Relaxed structures: Ni3Au on amorphous ZrO2

The learned potential PET-MAD made the oxide and the electrode by melting and quenching. DFT then relaxed the atoms toward forces of 0.1 eV/Å.

A periodic stack of oxide and electrode (Au25Ni73O84Zr42), relaxed in r2SCAN:
224
Lattice="10.5 0 0 0 10.5 0 0 0 25.9877" pbc="T T T"
Zr 1.885 8.25 0.182
Zr 9.605 0.506 0.292
O 0.326 9.406 0.414
Zr 7.377 3.197 0.537
O 3.138 4.245 0.505
Zr 9.705 5.86 0.625
O 3.385 1.514 0.836
O 5.895 10.215 0.751
O 0.655 4.098 1.124
O 0.888 6.746 1.243
O 3.54 6.693 1.186
O 3.095 9.35 1.298
O 0.742 1.514 1.376
O 6.114 7.567 1.395
O 5.783 4.704 1.644
O 6.061 2.151 1.712
O 8.536 4.548 1.675
O 8.587 1.78 1.765
O 8.519 9.765 1.816
Zr 2.189 5.301 2.037
O 8.88 7.062 2.083
Zr 2.486 0.678 2.384
Zr 6.899 0.352 2.488
Zr 4.311 8.15 2.53
Zr 7.127 6.131 2.63
Zr 10.167 2.861 2.733
Zr 5.424 3.333 3.273
O 3.44 4.29 3.324
Zr 9.222 8.603 3.402
O 5.57 9.538 3.55
O 0.524 4.592 3.633
O 3.063 9.66 3.65
O 3.896 1.634 3.67
O 1.416 1.998 3.689
O 5.38 6.785 3.728
O 2.74 7.019 3.683
O 0.403 9.819 3.922
O 7.021 4.495 3.984
O 6.48 1.645 4.123
O 7.793 7.301 4.278
O 9.329 1.959 4.405
O 7.928 9.843 4.38
O 0.126 7.337 4.499
Zr 1.781 8.552 4.878
Zr 2.805 3.113 5.03
Zr 4.189 0.127 5.221
Zr 4.062 6.076 5.171
O 4.866 4.14 5.289
Zr 6.355 8.331 5.264
Zr 0.396 0.981 5.405
Zr 0.27 5.557 5.405
O 4.142 8.379 5.524
Zr 7.683 1.066 5.689
O 2.322 5.077 5.739
O 2.13 10.362 5.878
O 1.08 2.756 6.049
O 8.962 5.102 6.036
Zr 6.969 4.639 6.081
O 3.861 1.858 6.214
O 6.026 10.265 6.206
O 5.817 6.424 6.259
O 9.417 0.334 6.543
O 7.187 2.755 6.57
Ni 2.51 5.712 7.601
Au 0.758 7.665 7.586
Au 7.891 7.911 7.752
Ni 9.414 5.685 7.912
Ni 4.044 2.362 7.984
Au 0.776 3.611 8.033
Ni 4.941 6.005 8.018
Au 3.575 8.289 8.015
Ni 9.68 9.751 8.125
Ni 6.078 9.805 8.175
Ni 1.604 10.043 8.618
Au 8.351 3.398 8.716
Ni 5.595 3.942 8.935
Ni 7.182 5.742 9.03
Ni 3.951 0.104 9.106
Au 8.014 0.761 9.384
Ni 5.662 1.62 9.438
Ni 2.341 1.813 9.421
Ni 3.182 4.118 9.381
Ni 0.058 1.288 9.461
Ni 0.912 5.708 9.486
Ni 5.757 7.746 9.544
Ni 9.607 7.317 9.742
Ni 3.215 6.477 9.792
Ni 1.471 8.052 10.162
Ni 7.897 8.866 10.155
Ni 0.693 3.356 10.429
Ni 10.243 9.64 10.414
Ni 9.236 5.075 10.475
Ni 3.728 8.769 10.571
Ni 5.875 9.936 10.56
Ni 5.181 5.655 10.661
Ni 7.035 4.145 10.885
Ni 2.068 10.493 10.879
Ni 9.015 2.578 11.08
Ni 4.799 3.209 11.064
Ni 7.38 6.73 11.129
Ni 4.251 0.893 11.407
Ni 2.142 4.976 11.373
Ni 6.673 1.798 11.552
Ni 2.575 2.57 11.663
Ni 0.347 6.514 11.714
Ni 0.485 1.454 11.916
Ni 5.369 7.767 11.978
Au 8.613 0.185 12.119
Ni 9.087 8.136 12.055
Ni 2.969 7.077 12.165
Ni 10.391 4.135 12.417
Au 0.978 8.943 12.599
Ni 6.236 5.319 12.836
Ni 8.748 5.806 12.812
Ni 7.988 3.646 12.934
Ni 3.634 9.392 12.862
Au 3.813 4.449 13.126
Au 6.067 10.239 13.167
Ni 1.502 5.617 13.644
Ni 1.517 3.104 13.721
Au 3.452 1.327 13.812
Au 5.849 2.67 13.811
Au 7.231 7.625 13.848
Au 9.514 2.077 14.009
Ni 4.652 6.713 14.01
Ni 10.188 7.141 14.085
Ni 8.99 9.464 14.284
Au 1 0.308 14.531
Ni 9.991 4.689 14.675
Au 2.466 7.882 14.667
Ni 7.546 5.04 14.831
Ni 5.082 8.787 15.016
Ni 7.379 0.988 15.073
Ni 2.603 4.457 15.394
Ni 5.167 4.672 15.356
Ni 3.183 10.124 15.74
Ni 8.734 6.797 16.021
Ni 0.998 6.226 16.051
Ni 6.232 6.843 16.062
Au 0.021 8.672 16.126
Ni 7.325 9.234 16.144
Ni 5.434 0.365 16.212
Ni 9.39 0.513 16.195
Au 0.782 2.59 16.223
Ni 8.49 2.768 16.325
Ni 6.114 2.671 16.417
Au 3.576 2.284 16.524
Au 3.672 6.375 16.678
Ni 1.21 0.3 17.272
Au 9.888 4.728 17.285
Au 7.172 4.855 17.34
Ni 2.046 4.394 17.627
Au 5.185 8.664 17.594
Ni 7.356 0.995 17.657
Ni 4.701 4.303 17.676
Au 2.208 8.462 17.724
Ni 3.507 0.19 17.935
Ni 7.591 7.424 18.084
Ni 9.796 1.684 18.175
Ni 10.145 7.159 18.188
Au 9.11 9.615 18.346
O 6.575 1.446 19.399
O 1.67 3.881 19.502
O 4.984 4.779 19.572
O 3.422 0.562 19.771
O 2.962 7.159 19.786
O 10.197 2.218 19.981
O 0.026 6.591 20.021
O 7.096 7.033 19.968
O 8.376 4.018 20.064
Zr 10.307 4.57 20.079
Zr 3.141 5.254 20.063
Zr 1.769 1.726 20.152
O 5.274 9.593 20.172
Zr 8.164 1.958 20.542
Zr 6.712 5.086 20.463
Zr 3.292 9.008 20.569
O 1.306 10.04 20.841
Zr 5.16 1.191 20.923
O 3.544 2.753 20.888
Zr 0.054 8.349 21.186
Zr 6.578 8.51 21.237
O 8.684 9.073 21.175
O 6.497 3.034 21.377
O 6.857 0.222 21.824
O 4.713 7.775 21.844
O 0.1 4.404 22.022
O 2.695 5.098 22.047
O 1.455 1.937 22.179
O 1.903 7.807 22.233
O 3.489 10.079 22.339
O 6.612 5.607 22.381
O 9.021 1.576 22.457
O 9.868 6.928 22.617
O 4.916 1.951 22.949
Zr 3.14 3.152 22.875
Zr 8.46 10.126 23.037
O 10.393 9.565 23.061
Zr 1.606 0.106 23.186
Zr 1.159 5.958 23.209
O 8.307 4.062 23.302
O 7.346 8.237 23.284
Zr 6.296 3.548 23.428
Zr 10.007 3.012 23.606
Zr 3.817 8.193 23.576
Zr 8.26 6.207 23.67
O 4.461 4.333 24.052
O 1.494 3.817 24.168
O 5.243 9.653 24.347
O 2.971 1.668 24.401
O 10.076 5.447 24.648
O 2.406 6.825 24.625
O 2.508 9.457 24.628
O 0.453 1.269 24.672
O 5.156 7.194 24.868
O 6.331 2.151 25.026
O 8.174 10.136 25.054
Zr 4.78 0.881 25.189
O 6.736 4.77 25.215
O 9.041 2.619 25.438
O 8.215 7.058 25.52
Zr 6.663 8.582 25.574
Zr 4.769 5.432 25.834
Zr 1.855 2.676 25.893

A periodic stack of oxide and electrode (Au25Ni73O84Zr42), relaxed in r2SCAN:
224
Lattice="10.5 0 0 0 10.5 0 0 0 26.7218" pbc="T T T"
Zr 6.481 8.052 0.189
Zr 7.802 1.353 0.435
Zr 3.91 10.122 0.429
Zr 3.535 3.001 0.613
O 0.15 4.877 0.748
O 6.961 10.036 0.927
O 7.191 3.313 0.977
O 1.685 2.235 1.226
O 5.795 6.249 1.223
Zr 9.718 6.504 1.15
O 9.587 2.315 1.369
O 4.729 8.519 1.365
O 2.109 9.873 1.365
O 4.509 1.218 1.727
O 7.99 7.843 1.663
O 2.163 7.125 1.757
O 10.243 10.155 1.949
O 3.853 4.47 1.968
Zr 4.043 6.796 2.317
O 8.569 5.274 2.467
O 7.692 1.184 2.606
Zr 8.313 9.562 2.592
Zr 0.694 1.517 2.8
Zr 8.144 3.277 2.855
Zr 1.41 8.575 2.968
O 10.153 7.4 3.075
Zr 5.647 0.867 3.494
O 6.121 2.931 3.714
O 3.375 8.318 3.661
O 6.566 9.565 3.719
O 2.302 2.56 3.919
O 9.94 2.722 3.885
Zr 3.752 4.102 3.959
O 5.035 5.87 4.067
O 1.287 10.46 4.073
O 2.422 5.513 4.236
Zr 8.842 6.219 4.258
O 9.111 9.686 4.554
O 4.046 0.414 4.74
O 8.086 4.284 4.757
O 7.498 7.326 5.23
O 1.278 8.189 5.341
O 6.646 0.972 5.45
O 10.26 5.541 5.448
Zr 3.479 9.006 5.539
O 4.326 3.053 5.619
Zr 7.311 9.589 5.732
Zr 2.724 1.741 5.762
Zr 6.635 3.085 5.814
Zr 10.046 3.399 5.866
Zr 5.619 6.591 5.858
Zr 0.233 9.959 5.924
O 0.552 1.538 6.032
Zr 1.723 6.054 6.015
O 5.43 8.724 6.047
O 3.587 6.96 6.253
O 1.621 4.009 6.462
O 2.383 10.322 6.648
O 8.439 2.672 6.694
O 6.14 4.846 6.714
O 8.95 9.722 7.034
Au 6.244 1.641 8.269
Ni 1.854 4.424 8.414
Ni 2.871 0.05 8.527
Au 6.204 7.319 8.539
Ni 8.9 0.42 8.629
Ni 6.261 4.481 8.626
Au 0.229 6.558 8.602
Ni 8.689 8.331 8.597
Au 0.749 1.655 8.66
Au 3.602 2.555 8.671
Ni 4.097 5.516 8.922
Au 9.771 4.019 9.002
Au 0.588 9.272 9.05
Au 2.807 7.672 9.157
Ni 6.83 9.734 9.243
Ni 8.239 5.988 9.465
Ni 4.926 0.489 10.109
Ni 7.472 1.232 10.428
Ni 5.493 2.81 10.475
Ni 1.27 3.273 10.548
Ni 5.01 8.502 10.472
Ni 5.978 5.855 10.602
Ni 3.643 4.25 10.739
Ni 1.682 5.641 10.721
Ni 7.467 7.825 10.743
Ni 8.996 9.688 10.676
Ni 2.988 9.802 10.683
Ni 9.602 2.129 10.79
Ni 0.745 0.443 10.949
Au 7.714 3.892 10.981
Ni 2.918 1.73 11.149
Ni 3.808 6.62 11.373
Au 9.884 7.006 11.36
Ni 6.565 9.886 11.586
Ni 1.892 8.019 11.715
Ni 10.26 4.351 12.037
Ni 4.546 0.528 12.468
Ni 6.551 1.792 12.506
Ni 5.163 5.093 12.543
Ni 7.664 5.936 12.534
Ni 4.414 2.884 12.583
Ni 2.21 3.893 12.561
Ni 0.145 9.305 12.571
Ni 2.236 0.014 12.716
Ni 0.598 2.014 12.748
Ni 5.964 7.533 12.663
Ni 4.017 8.775 12.679
Au 8.838 0.609 12.789
Ni 8.263 8.603 12.832
Ni 8.661 3.15 13.318
Au 1.228 6.126 13.377
Ni 3.725 6.651 13.803
Ni 6.258 9.935 13.818
Ni 6.404 3.665 13.925
Ni 2.641 1.905 14.074
Ni 2.148 8.503 14.093
Ni 0.748 3.671 14.452
Au 9.245 5.454 14.491
Ni 0.954 0.109 14.57
Ni 5.096 1.7 14.571
Ni 6.001 5.911 14.572
Au 3.768 4.235 14.662
Ni 3.706 10.248 14.668
Ni 7.384 1.429 14.788
Ni 7.531 7.609 14.767
Au 10.235 8.156 14.831
Ni 9.743 1.781 14.945
Ni 5.132 8.205 14.879
Ni 8.28 9.813 15.134
Ni 7.97 3.505 15.654
Ni 2.058 6.822 15.759
Ni 5.757 10.297 16.02
Ni 1.24 1.92 16.078
Ni 4.312 6.281 16.23
Ni 5.782 4.246 16.312
Ni 7.597 5.909 16.446
Ni 10.082 3.698 16.547
Ni 10.113 10.43 16.459
Au 3.777 2.266 16.681
Ni 6.511 2.023 16.89
Au 2.022 4.376 16.875
Ni 6.408 7.977 16.935
Ni 8.786 8.141 16.917
Au 3.748 8.706 17.017
Au 10.344 6.069 17.237
Ni 8.936 1.808 17.283
Au 0.927 8.503 17.609
Au 7.637 10.199 17.834
Au 2.187 0.361 18.018
Ni 2.725 6.539 18.076
Au 7.792 3.998 18.209
Ni 0.606 2.382 18.271
Au 5.008 0.507 18.373
Ni 5.286 3.335 18.493
Au 5.507 5.983 18.456
Ni 10.129 0.088 18.729
Ni 8.129 6.588 18.659
Ni 5.653 8.528 19.104
O 2.064 6.114 19.826
O 0.851 3.323 19.922
O 9.291 6.263 20.24
O 4.809 3.388 20.288
O 4.08 9.037 20.312
O 8.133 1.935 20.532
O 7.137 8.413 20.532
Zr 0.43 5.146 20.605
O 9.786 10.338 20.657
Zr 7.538 10.374 20.717
Zr 10.081 2.025 20.932
Zr 3.339 7.244 20.895
O 5.798 0.851 21.093
Zr 6.566 3.115 21.251
O 2.825 1.691 21.371
Zr 3.976 0.077 21.635
Zr 3.341 3.624 21.683
Zr 7.963 6.868 21.67
O 9.672 3.817 21.848
O 4.301 5.778 21.778
O 7.077 4.974 21.925
O 1.756 7.981 22.014
O 1.714 4.907 22.203
Zr 0.264 9.507 22.276
O 9.399 8.083 22.496
O 10.249 1.158 22.808
O 5.088 3.506 22.817
O 7.625 10.197 22.843
O 4.274 8.717 22.892
O 6.441 7.427 22.987
O 2.146 10.203 23
O 7.462 2.372 23.13
O 4.682 0.73 23.532
O 8.768 6.013 23.547
Zr 5.516 5.755 23.566
O 2.763 3.101 23.682
Zr 8.718 4.013 23.71
Zr 6.05 9.294 23.927
Zr 2.614 8.17 24.028
O 3.508 6.306 24.229
Zr 8.806 0.725 24.282
Zr 2.494 1.213 24.325
Zr 1.864 4.997 24.33
O 10.276 9.523 24.33
O 0.992 6.928 24.433
Zr 5.639 2.392 24.492
O 6.824 4.346 24.592
O 0.043 4.247 24.659
Zr 9.392 7.553 24.698
O 7.653 8.622 25.129
O 6.831 0.97 25.288
O 8.911 2.569 25.384
O 5.813 6.563 25.44
O 0.94 1.305 25.538
O 2.424 9.539 25.564
O 5.096 9.229 25.672
O 3.833 1.392 25.884
O 5.037 3.639 26.07
O 2.244 3.942 26.08
O 9.184 0.196 26.267
O 8.355 6.183 26.322
Zr 0.238 3.158 26.517
Zr 6.612 4.988 26.61
O 10.334 8.039 26.601
Zr 0.543 9.93 26.588

A periodic stack of oxide and electrode (Au25Ni73O84Zr42), relaxed in r2SCAN:
224
Lattice="10.5 0 0 0 10.5 0 0 0 26.6962" pbc="T T T"
O 5.054 9.994 0.03
O 8.995 4.342 0.138
Zr 6.815 6.002 0.112
Zr 8.526 9.117 0.087
O 4.098 3.046 0.192
Zr 1.802 5.459 0.241
Zr 3.999 8.312 0.197
O 0.783 0.669 0.367
Zr 8.03 2.421 0.416
Zr 2.202 2.179 0.693
O 6.196 1.568 0.844
O 5.071 6.609 0.821
O 8.65 0.508 0.974
O 6.728 4.134 1.182
O 2.614 7.069 1.379
O 6.948 8.867 1.391
O 8.263 6.537 1.495
O 0.325 5.997 1.643
O 2.013 4.005 1.663
O 3.787 1.116 1.834
Zr 5.11 3.246 1.949
O 9.669 8.882 1.917
Zr 5.748 10.446 2.148
Zr 9.225 4.821 2.231
Zr 10.253 0.479 2.254
O 9.06 2.649 2.259
O 4.31 8.918 2.368
O 1.398 1.774 2.709
Zr 0.888 7.664 2.676
O 1.383 9.659 2.858
O 4.081 4.726 2.967
Zr 4.288 6.798 2.983
Zr 7.901 7.988 3.033
O 6.352 6.648 3.204
O 5.89 1.966 3.271
Zr 2.868 0.41 3.546
O 7.184 9.916 3.594
Zr 2.084 3.82 3.784
O 0.024 4.07 3.807
O 7.918 4.487 3.875
O 9.75 7.169 3.911
O 2.359 7.058 3.957
O 9.727 0.807 4.202
O 3.357 2.358 4.307
Zr 8.997 2.756 4.526
O 4.587 0.039 4.659
O 4.668 6.668 5.037
Zr 6.652 5.758 5.079
O 7.52 7.873 5.147
Zr 5.301 2.292 5.262
O 2.06 0.046 5.518
O 7.352 1.617 5.499
O 2.362 4.695 5.536
Zr 7.387 10.032 5.601
O 5.7 4.135 5.667
Zr 2.806 6.597 5.957
Zr 9.44 7.299 6.007
O 10.247 2.418 6.105
O 9.341 9.44 6.05
Zr 0.22 0.444 6.162
O 8.32 5.682 6.283
O 0.89 7.227 6.252
Zr 3.888 10.162 6.624
O 5.886 9.668 6.814
O 4.419 1.645 6.957
O 3.403 8.254 7.079
Ni 0.24 2.449 7.979
Au 2.106 4.302 8.135
Au 9.916 4.912 8.408
Au 8.672 0.202 8.555
Ni 4.266 2.584 8.639
Au 7.188 4.996 8.554
Au 4.505 5.491 8.582
Au 0.853 7.998 8.562
Ni 1.06 0.207 8.714
Ni 6.136 9.482 8.67
Ni 8.428 2.718 8.827
Ni 3.73 7.935 8.967
Ni 8.818 7.9 9.129
Ni 6.224 7.291 9.446
Au 3.566 10.476 9.528
Au 6.362 1.39 9.661
Ni 2.123 2.163 9.659
Ni 10.265 1.726 10.101
Ni 2.403 6.284 10.347
Ni 10.188 9.642 10.276
Ni 5.848 3.866 10.412
Ni 10.382 6.374 10.393
Ni 0.952 4.14 10.488
Ni 3.43 4.097 10.469
Ni 7.954 6.32 10.653
Ni 1.853 8.677 10.783
Au 7.474 9.28 10.833
Ni 4.966 8.736 10.892
Ni 4.336 1.902 11.127
Au 8.854 3.816 11.08
Ni 4.921 6.12 11.14
Ni 1.471 0.489 11.247
Ni 8.336 1.146 11.361
Ni 9.576 8.054 11.782
Ni 2.33 2.739 12.011
Ni 3.436 10.087 12.236
Ni 5.806 0.323 12.261
Ni 6.725 2.583 12.338
Ni 6.853 5.034 12.324
Ni 3.331 7.613 12.271
Ni 10.487 2.165 12.356
Ni 1.04 6.708 12.392
Ni 9.942 10.296 12.521
Ni 4.675 3.818 12.62
Ni 2.908 5.274 12.632
Ni 9.248 5.898 12.62
Ni 7.246 7.472 12.632
Ni 0.666 4.365 12.793
Ni 1.218 8.918 13.092
Ni 5.208 8.684 13.25
Ni 7.622 9.839 13.401
Ni 1.736 0.988 13.541
Ni 4.139 1.526 13.471
Ni 5.22 6.351 13.501
Ni 8.66 1.403 13.671
Ni 8.582 3.774 13.68
Ni 9.298 8.131 14.087
Ni 2.63 3.335 14.222
Ni 6.298 3.929 14.399
Ni 7.681 5.987 14.381
Ni 2.571 6.955 14.365
Ni 6.503 1.587 14.463
Au 0.189 5.789 14.817
Au 2.956 9.544 14.831
Au 0.183 2.846 14.937
Ni 6.901 8.171 14.939
Ni 5.468 10.162 15.039
Au 10.378 10.483 15.094
Au 4.177 5.076 15.351
Ni 4.461 2.401 15.6
Ni 4.616 7.77 15.574
Ni 0.723 8.115 15.593
Ni 2.238 1.448 15.792
Ni 8.37 2.052 15.908
Ni 7.916 10.161 15.866
Ni 8.767 7.219 16.197
Au 8.663 4.587 16.301
Au 6.419 6.323 16.714
Ni 4.005 0.275 16.849
Ni 6.243 1.064 16.929
Au 2.33 3.938 16.935
Au 6.258 3.636 16.984
Au 2.65 6.848 17.006
Ni 1.592 9.827 17.049
Ni 5.969 9.131 17.093
Ni 9.933 0.772 17.548
Au 0.086 6 17.769
Au 9.801 8.751 17.815
Ni 4.339 2.388 17.962
Au 10.379 3.258 17.98
Ni 8.07 2.179 18.173
Au 1.995 1.553 18.346
Ni 7.774 10.28 18.308
Ni 4.905 7.421 18.394
Ni 7.51 7.825 18.511
Au 3.397 9.377 18.873
Ni 1.394 7.798 19.024
Ni 0.809 10.117 19.289
O 4.726 3.119 19.66
O 7.573 2.702 19.914
Zr 5.926 1.503 20.045
O 5.339 6.595 20.091
O 7.148 10.282 20.147
O 2.897 5.055 20.3
O 7.769 7.919 20.474
Zr 4.764 4.802 20.763
O 1.101 7.262 20.839
Zr 5.672 8.548 20.803
O 9.382 5.373 20.945
O 0.271 3.215 21.03
Zr 1.077 5.19 20.978
O 4.768 0.034 21.115
O 0.369 10.161 21.132
Zr 8.711 3.434 21.322
Zr 8.801 9.734 21.319
Zr 2.069 8.866 21.564
O 9.1 1.377 21.885
O 6.903 4.801 21.856
O 5.754 2.334 21.993
Zr 8.081 6.528 22.019
O 3.9 8.05 21.958
Zr 0.793 1.532 22.243
O 2.655 2.564 22.316
O 9.351 8.143 22.592
Zr 4.139 1.164 22.708
O 6.393 7.683 22.676
O 2.324 0.073 22.833
O 7.507 10.104 22.839
O 4.408 5.036 22.852
O 1.743 5.383 22.89
O 8.305 3.279 23.4
O 1.74 7.964 23.469
Zr 3.556 6.796 23.62
O 0.57 3.071 23.675
Zr 6.17 3.794 23.665
O 9.156 5.78 23.695
O 10.4 0.445 23.87
Zr 8.429 1.191 23.959
Zr 2.513 3.812 24.041
O 5.077 0.091 24.135
O 4.373 2.766 24.215
Zr 10.444 7.338 24.183
Zr 6.398 8.962 24.307
Zr 9.806 4.127 24.919
O 4.694 7.849 24.911
O 6.732 2.243 25.073
O 6.541 5.099 25.054
O 3.053 5.598 25.234
Zr 1.316 10.308 25.29
O 7.682 10.27 25.333
O 10.172 8.776 25.548
O 2.817 1.152 25.571
O 9.304 2.189 25.568
O 0.344 5.898 25.563
O 7.438 7.703 25.65
Zr 4.967 1.386 25.846
O 1.457 3.592 25.921
O 2.325 8.789 26.006

A periodic stack of oxide and electrode (Au25Ni73O84Zr42), relaxed in r2SCAN:
224
Lattice="10.5 0 0 0 10.5 0 0 0 26.925" pbc="T T T"
O 4.198 2.714 0.04
Zr 3.612 7.659 0.182
O 2.225 0.702 0.393
Zr 6.501 5.952 0.456
Zr 8.552 9.275 0.456
O 4.634 9.465 0.493
Zr 9.552 4.4 0.638
O 8.176 2.62 0.666
O 0.823 3.08 0.725
Zr 6.086 2.483 1.128
O 1.88 8.357 1.14
O 10.194 0.246 1.154
O 7.057 8.077 1.247
O 0.417 5.559 1.398
O 4.749 6.583 1.514
O 2.857 4.427 1.688
O 9.649 8.119 1.673
O 7.563 0.036 1.777
O 5.899 4.359 1.776
O 8.056 5.601 1.929
O 4.949 1.148 2.073
Zr 1.645 10.135 2.078
Zr 5.729 9.606 2.319
Zr 9.058 1.497 2.504
Zr 0.909 7.058 2.626
O 9.566 3.505 2.679
Zr 1.302 3.509 2.836
O 0.849 1.406 3.103
O 7.142 2.295 3.13
Zr 8.174 7.486 3.076
O 3.534 9.907 3.099
Zr 3.896 5.393 3.16
O 2.958 7.282 3.293
Zr 7.337 4.335 3.45
O 6.188 8.111 3.636
O 3.205 2.981 3.707
O 1.548 5.288 3.749
O 0.949 9.151 3.741
O 9.985 6.948 4.015
Zr 4.109 1.28 4.139
O 5.474 4.589 4.223
O 6.003 0.104 4.278
O 9.117 1.184 4.489
O 7.708 6.018 4.518
O 8.455 8.953 4.472
Zr 2.868 8.641 4.825
O 0.838 3.196 5.113
O 2.57 0.436 5.226
Zr 0.654 1.202 5.2
Zr 7.197 1.552 5.305
O 3.526 5.609 5.255
O 7.801 3.566 5.425
O 5.221 2.252 5.605
Zr 6.574 8.823 5.606
Zr 10.029 8.275 5.665
Zr 1.546 5.086 5.826
O 1.493 7.441 5.77
O 4.575 8.653 5.799
Zr 4.689 4.214 6.164
Zr 8.107 5.38 6.405
O 10.476 10.169 6.376
O 10.14 5.457 6.557
O 8.17 7.539 6.559
O 7.255 10.479 6.558
O 6.111 5.388 6.92
O 2.806 3.947 6.96
Au 3.032 8.002 8.242
Ni 10.139 10.427 8.303
Ni 0.051 5.113 8.415
Au 0.252 7.86 8.447
Ni 7.619 10.141 8.406
Ni 8.174 7.483 8.493
Au 7.37 2.33 8.565
Au 5.729 8.278 8.664
Ni 2.198 4.01 8.759
Ni 6.157 5.772 8.775
Au 10.346 2.445 8.955
Au 2.486 1.464 9.339
Au 4.828 3.489 9.313
Au 8.296 4.678 9.525
Ni 1.61 9.611 9.601
Ni 1.756 6.179 9.691
Ni 4.116 6.33 9.835
Ni 4.101 9.802 9.919
Ni 5.786 1.065 10.127
Ni 9.14 8.974 10.119
Ni 8.427 0.788 10.329
Ni 9.807 6.51 10.352
Ni 0.55 4.307 10.649
Ni 6.823 9.546 10.608
Ni 7.325 7.045 10.686
Ni 0.191 0.484 10.819
Ni 3.051 4.548 10.98
Ni 2.837 8.044 11.036
Ni 5.714 5.273 11.111
Ni 9.116 2.805 11.313
Ni 6.602 2.992 11.312
Ni 5.199 7.913 11.325
Ni 0.573 8.71 11.598
Ni 2.526 10.378 11.627
Au 3.789 2.16 11.673
Ni 1.208 2.23 11.994
Ni 7.933 4.943 12.032
Ni 4.984 10.291 12.061
Au 1.179 6.292 12.207
Ni 9.107 9.856 12.292
Ni 7.206 0.775 12.411
Ni 3.783 6.35 12.505
Au 9.014 7.283 12.592
Ni 6.888 8.838 12.806
Ni 4.739 4.239 12.97
Ni 6.276 6.456 13.091
Ni 0.913 0.037 13.248
Ni 9.571 1.472 13.217
Ni 2.384 4.115 13.169
Ni 7.703 2.93 13.35
Au 10.344 4.021 13.254
Ni 5.46 1.974 13.449
Ni 2.221 8.443 13.418
Ni 4.583 8.341 13.66
Ni 3.458 0.198 13.868
Ni 10.345 8.747 14.38
Ni 5.806 10.282 14.372
Ni 2.235 6.134 14.52
Ni 8.251 10.316 14.482
Au 8.213 5.041 14.61
Ni 10.428 6.351 14.568
Au 1.819 2.078 14.673
Ni 4.602 6.066 14.764
Ni 5.873 3.839 14.915
Au 7.771 7.832 14.958
Ni 6.973 1.675 15.235
Ni 9.336 2.699 15.267
Ni 3.489 4.059 15.272
Ni 10.289 0.486 15.387
Ni 1.837 9.826 15.383
Ni 4.432 1.866 15.532
Ni 3.183 7.948 15.648
Ni 1.074 4.472 15.807
Ni 5.468 8.049 15.923
Ni 4.242 10.016 16.096
Ni 6.521 5.839 16.171
Ni 0.925 7.447 16.402
Ni 6.814 9.937 16.482
Ni 9.17 6.416 16.603
Ni 9.23 9.115 16.593
Ni 7.306 3.505 16.734
Ni 2.908 5.897 16.782
Ni 5.108 4.165 17.209
Au 8.601 1.257 17.284
Au 0.737 1.981 17.334
Au 9.588 4.093 17.501
Ni 7.269 7.711 17.536
Au 0.962 9.769 17.748
Au 5.829 1.545 17.774
Au 2.773 3.642 17.919
Au 3.208 0.871 17.971
Au 4.986 6.615 18.064
Ni 2.737 7.91 18.137
Ni 7.419 5.363 18.228
Ni 0.989 5.663 18.194
Ni 5.165 9.278 18.287
Au 9.771 7.659 18.68
Au 7.808 9.7 18.894
O 0.754 4.79 20.014
O 7.884 5.381 20.065
O 2.425 8.009 20.063
O 0.359 10.452 20.102
O 4.765 9.363 20.245
Zr 5.931 5.525 20.541
Zr 3.804 0.725 20.708
O 3.85 5.724 20.883
O 3.482 2.633 21.028
Zr 2.447 4.263 20.986
Zr 9.56 5.087 21.033
Zr 0.805 8.661 21.045
O 8.068 0.446 21.128
O 8.787 2.974 21.122
O 10.043 7.104 21.15
O 6.074 7.338 21.224
Zr 10.002 1.157 21.393
Zr 6.557 9.527 21.384
Zr 3.925 7.789 21.47
O 5.634 0.945 21.592
O 2.627 10.169 21.878
O 6.114 4.132 21.986
Zr 7.167 2.252 22.078
O 0.769 2.617 22.122
O 0.04 9.97 22.562
O 2.198 7.778 22.718
O 1.932 4.894 22.826
O 5.019 8.99 22.889
O 7.627 8.979 23.046
O 9.488 4.866 23.085
O 4.6 6.472 23.446
O 8.603 1.354 23.496
Zr 0.562 3.65 23.856
Zr 2.245 9.648 23.882
O 6.511 2.744 23.977
O 7.22 6.152 23.955
Zr 5.671 4.644 24.154
Zr 6.176 7.86 24.179
Zr 9.215 9.729 24.162
Zr 2.663 6.249 24.303
O 10.255 7.986 24.296
O 3.617 0.351 24.646
Zr 9.294 6.321 24.588
O 3.768 4.432 24.77
O 0.685 5.389 25.025
O 0.734 10.479 24.959
O 1.709 2.639 25.234
O 2.934 8.197 25.169
Zr 7.805 2.129 25.401
O 9.659 3.087 25.526
O 7.958 8.516 25.524
O 8.915 0.413 25.919
O 5.474 7.104 25.977
O 6.442 4.302 26.061
O 6.207 1.219 26.354
Zr 0.424 1.375 26.358
O 8.623 5.807 26.41
O 2.783 5.977 26.402
Zr 4.132 0.723 26.46
Zr 2.676 3.946 26.618
